Relaxed structures: Fm-3m Cu(100) on R-3c InBO3(10-14)

6 cells of Cu(100) on 1 of InBO3(10-14), with [011] along [1-210]; the film is strained by +0.3% and −4.1% in the plane and +2.4% along its normal. The learned potential PET-MAD placed the film on the substrate, for up to three pairs of terminations. DFT then relaxed up to 6 Å on each side of the interface, with the rest of the substrate held and the rest of the film rigid, and the same atoms of each slab alone.

The interface (14 B, 42 Cu, 14 In and 42 O atoms), relaxed in r2SCAN+rVV10:
112
Lattice="4.8395 0 0 0 7.5975 0 0 0 44.8" pbc="T T F"
O 3.188 1.444 6.821
O 1.648 5.245 6.821
B 2.482 2.333 7.542
O 1.082 2.351 7.516
B 2.356 6.133 7.542
O 3.754 6.149 7.515
In 4.783 0.481 7.707
In 0.053 4.28 7.706
O 3.124 3.273 8.378
O 1.713 7.07 8.382
O 4.143 0.775 9.723
O 0.694 4.572 9.723
B 0.001 1.67 10.496
O 1.375 1.676 10.453
In 2.441 3.561 10.455
O 3.464 5.474 10.454
B 4.838 5.469 10.495
In 2.396 7.36 10.455
O 4.157 2.56 11.285
O 0.68 6.361 11.283
O 3.109 0.087 12.499
O 1.731 3.886 12.499
O 1.042 0.965 13.307
B 2.42 0.965 13.307
In 0 2.864 13.307
B 2.42 4.764 13.307
O 3.798 4.764 13.307
In 0 6.663 13.307
O 3.109 1.843 14.115
O 1.731 5.641 14.115
O 0.689 3.17 15.338
O 4.151 6.969 15.338
B 0 0.249 16.146
O 1.378 0.249 16.146
In 2.42 2.148 16.146
B 0 4.048 16.146
O 3.462 4.048 16.146
In 2.42 5.947 16.146
O 4.151 1.127 16.955
O 0.689 4.925 16.955
O 1.731 2.454 18.177
O 3.109 6.253 18.177
In 0 1.432 18.986
B 2.42 3.332 18.986
O 3.798 3.332 18.986
In 0 5.231 18.986
O 1.042 7.13 18.986
B 2.42 7.13 18.986
O 3.109 0.41 19.794
O 1.731 4.209 19.794
O 0.688 1.761 21.023
O 4.137 5.528 21.017
In 2.419 0.705 21.8
O 3.454 2.606 21.847
In 2.395 4.493 21.825
O 1.372 6.408 21.793
B 4.834 6.406 21.816
B 4.833 2.617 21.855
O 4.16 7.294 22.625
O 0.668 3.483 22.683
O 1.745 1.016 23.816
O 3.118 4.818 23.835
O 1.05 5.722 24.538
In 0.035 0.012 24.648
B 2.419 1.882 24.636
B 2.423 5.721 24.591
O 3.797 1.875 24.696
In 4.802 3.834 24.755
O 1.71 2.733 25.445
O 3.048 6.637 25.402
Cu 1.734 6.76 27.141
Cu 1.658 1.64 27.211
Cu 4.103 1.694 27.221
Cu 1.743 4.174 27.226
Cu 4.175 6.73 27.211
Cu 4.167 4.202 27.319
Cu 0.505 0.391 28.97
Cu 2.919 0.408 28.995
Cu 0.508 2.921 29.042
Cu 2.918 2.917 29.028
Cu 0.544 5.484 28.996
Cu 2.933 5.48 29.011
Cu 1.713 1.655 30.837
Cu 4.139 1.662 30.832
Cu 1.722 4.204 30.829
Cu 4.144 4.207 30.825
Cu 1.722 6.742 30.84
Cu 4.144 6.732 30.814
Cu 0.511 0.402 32.645
Cu 2.93 0.402 32.645
Cu 0.511 2.934 32.645
Cu 2.93 2.934 32.645
Cu 0.511 5.467 32.645
Cu 2.93 5.467 32.645
Cu 1.721 1.668 34.444
Cu 4.141 1.668 34.444
Cu 1.721 4.2 34.444
Cu 4.141 4.2 34.444
Cu 1.721 6.733 34.444
Cu 4.141 6.733 34.444
Cu 0.51 0.399 36.259
Cu 2.93 0.399 36.259
Cu 0.51 2.932 36.259
Cu 2.93 2.932 36.259
Cu 0.51 5.464 36.259
Cu 2.93 5.464 36.259
Cu 1.721 1.666 38.023
Cu 4.141 1.666 38.023
Cu 1.721 4.198 38.023
Cu 4.141 4.198 38.023
Cu 1.721 6.731 38.023
Cu 4.141 6.731 38.023

The slab of R-3c InBO3(10-14) alone (14 B, 14 In and 42 O atoms), relaxed in r2SCAN+rVV10:
70
Lattice="4.8395 0 0 0 7.5975 0 0 0 32" pbc="T T F"
O 3.188 1.444 6.675
O 1.648 5.245 6.674
B 2.482 2.333 7.395
O 1.082 2.351 7.37
B 2.356 6.133 7.396
O 3.754 6.149 7.369
In 4.783 0.481 7.561
In 0.053 4.28 7.559
O 3.124 3.273 8.232
O 1.713 7.07 8.235
O 4.143 0.775 9.577
O 0.694 4.572 9.576
B 0.001 1.67 10.349
O 1.375 1.676 10.307
In 2.441 3.561 10.308
O 3.464 5.474 10.307
B 4.838 5.469 10.348
In 2.396 7.36 10.308
O 4.157 2.56 11.138
O 0.68 6.361 11.136
O 3.109 0.087 12.352
O 1.731 3.886 12.352
O 1.042 0.965 13.16
B 2.42 0.965 13.16
In 0 2.864 13.16
B 2.42 4.764 13.16
O 3.798 4.764 13.16
In 0 6.663 13.16
O 3.109 1.843 13.969
O 1.731 5.641 13.969
O 0.689 3.17 15.191
O 4.151 6.969 15.191
B 0 0.249 16
O 1.378 0.249 16
In 2.42 2.148 16
B 0 4.048 16
O 3.462 4.048 16
In 2.42 5.947 16
O 4.151 1.127 16.808
O 0.689 4.925 16.808
O 1.731 2.454 18.031
O 3.109 6.253 18.031
In 0 1.432 18.839
B 2.42 3.332 18.839
O 3.798 3.332 18.839
In 0 5.231 18.839
O 1.042 7.13 18.839
B 2.42 7.13 18.839
O 3.109 0.41 19.648
O 1.731 4.209 19.648
O 0.683 1.737 20.858
O 4.157 5.536 20.858
B 4.838 2.629 21.646
B 0.002 6.428 21.646
In 2.397 0.738 21.694
O 3.464 2.623 21.686
In 2.443 4.537 21.693
O 1.377 6.422 21.686
O 0.694 3.526 22.42
O 4.146 7.325 22.42
O 1.712 1.024 23.758
O 3.13 4.823 23.757
In 4.79 0.004 24.434
In 0.052 3.803 24.434
O 3.761 1.937 24.62
B 2.359 1.96 24.597
O 1.081 5.735 24.621
B 2.482 5.758 24.596
O 1.657 2.855 25.313
O 3.184 6.654 25.312

The strained slab of Fm-3m Cu(100) alone (42 Cu atoms), relaxed in r2SCAN+rVV10:
42
Lattice="4.8395 0 0 0 7.5975 0 0 0 24" pbc="T T F"
Cu 1.716 1.676 6.624
Cu 4.136 1.676 6.624
Cu 1.716 4.209 6.624
Cu 4.136 4.209 6.624
Cu 1.716 6.741 6.624
Cu 4.136 6.741 6.624
Cu 0.505 0.41 8.387
Cu 2.925 0.41 8.387
Cu 0.505 2.943 8.387
Cu 2.925 2.943 8.387
Cu 0.505 5.475 8.387
Cu 2.925 5.475 8.387
Cu 1.714 1.677 10.2
Cu 4.134 1.677 10.2
Cu 1.714 4.21 10.2
Cu 4.134 4.21 10.2
Cu 1.714 6.743 10.2
Cu 4.134 6.743 10.2
Cu 0.505 0.412 11.998
Cu 2.925 0.412 11.998
Cu 0.505 2.944 11.998
Cu 2.925 2.944 11.998
Cu 0.505 5.477 11.998
Cu 2.925 5.477 11.998
Cu 1.716 1.678 13.797
Cu 4.135 1.678 13.797
Cu 1.716 4.21 13.797
Cu 4.135 4.21 13.797
Cu 1.716 6.743 13.797
Cu 4.135 6.743 13.797
Cu 0.505 0.409 15.613
Cu 2.925 0.409 15.613
Cu 0.505 2.942 15.613
Cu 2.925 2.942 15.613
Cu 0.505 5.474 15.613
Cu 2.925 5.474 15.613
Cu 1.716 1.676 17.376
Cu 4.136 1.676 17.376
Cu 1.716 4.208 17.376
Cu 4.136 4.208 17.376
Cu 1.716 6.741 17.376
Cu 4.136 6.741 17.376
